Relaxed structures: Ti6AlAs2

One point defect at a time was put into Ti6AlAs2: Ti vacancy (11-fold site); As vacancy; Al-on-As antisite. The perfect cell has 27 atoms. Its lattice was held, and the atoms relaxed.

Ti6AlAs2 (P31m), relaxed in r2SCAN:
{"group": "P31m", "cell": {"a": 6.84, "c": 3.628}, "sites": [["Al", "1a", 0, 0, 0.0001], ["As", "2b", "1/3", "2/3", 0.5], ["Ti", "3c", 0, 0.41, 0.9999], ["Ti", "3c", 0, 0.7455, 0.5001]]}

Ti6AlAs2 (P31m), relaxed in PBEsol:
{"group": "P31m", "cell": {"a": 6.822, "c": 3.554}, "sites": [["Al", "1a", 0, 0, 0.0001], ["As", "2b", "1/3", "2/3", 0.5], ["Ti", "3c", 0, 0.4112, 0.9997], ["Ti", "3c", 0, 0.7421, 0.5002]]}

A neutral As vacancy in Ti6AlAs2 (P31m), 27-atom cell, relaxed in r2SCAN:
{"group": "R3", "cell": {"a": 11.846, "c": 10.885}, "sites": [["Al", "9b", 0.0107, 0.6729, 0.3336], ["As", "3a", 0, 0, 0.1665], ["As", "3a", 0, 0, 0.8335], ["As", "9b", 0.0018, 0.3391, 0.1674], ["Ti", "9b", 0.071, 0.8538, 0.5002], ["Ti", "9b", 0.0825, 0.5792, 0.8272], ["Ti", "9b", 0.0844, 0.581, 0.5055], ["Ti", "9b", 0.1926, 0.4684, 0.3427], ["Ti", "9b", 0.1935, 0.4665, 0.9898], ["Ti", "9b", 0.1957, 0.4663, 0.6669]]}

A neutral As vacancy in Ti6AlAs2 (P31m), 27-atom cell, relaxed in PBEsol:
{"group": "R3", "cell": {"a": 11.815, "c": 10.661}, "sites": [["Al", "9b", 0.0119, 0.6735, 0.3336], ["As", "3a", 0, 0, 0.1669], ["As", "3a", 0, 0, 0.8339], ["As", "9b", 0.0035, 0.3409, 0.1674], ["Ti", "9b", 0.0689, 0.8587, 0.5001], ["Ti", "9b", 0.0842, 0.5792, 0.8263], ["Ti", "9b", 0.0848, 0.5787, 0.5063], ["Ti", "9b", 0.1927, 0.4688, 0.3433], ["Ti", "9b", 0.1929, 0.4664, 0.9887], ["Ti", "9b", 0.1956, 0.4664, 0.6673]]}

A neutral Al-on-As antisite in Ti6AlAs2 (P31m), 27-atom cell, relaxed in r2SCAN:
{"group": "R3", "cell": {"a": 11.846, "c": 10.885}, "sites": [["Al", "3a", 0, 0, 0.4999], ["Al", "9b", 0.0017, 0.6673, 0.6667], ["As", "3a", 0, 0, 0.1701], ["As", "3a", 0, 0, 0.8299], ["As", "9b", 0.0007, 0.3338, 0.8333], ["Ti", "9b", 0.0832, 0.5802, 0.1657], ["Ti", "9b", 0.0847, 0.8363, 0.1678], ["Ti", "9b", 0.085, 0.5812, 0.5], ["Ti", "9b", 0.1942, 0.4671, 0.3337], ["Ti", "9b", 0.1945, 0.4668, 0.9997], ["Ti", "9b", 0.1947, 0.0592, 0.9998]]}

A neutral Al-on-As antisite in Ti6AlAs2 (P31m), 27-atom cell, relaxed in PBEsol:
{"group": "R3", "cell": {"a": 11.815, "c": 10.661}, "sites": [["Al", "3a", 0, 0, 0.5001], ["Al", "9b", 0.002, 0.6674, 0.6668], ["As", "3a", 0, 0, 0.1705], ["As", "3a", 0, 0, 0.8292], ["As", "9b", 0, 0.3327, 0.1666], ["Ti", "9b", 0.0842, 0.5794, 0.1655], ["Ti", "9b", 0.0855, 0.8383, 0.168], ["Ti", "9b", 0.0862, 0.5803, 0.5], ["Ti", "9b", 0.1935, 0.4664, 0.3343], ["Ti", "9b", 0.1939, 0.4662, 0.999], ["Ti", "9b", 0.1944, 0.0587, 0.9998]]}
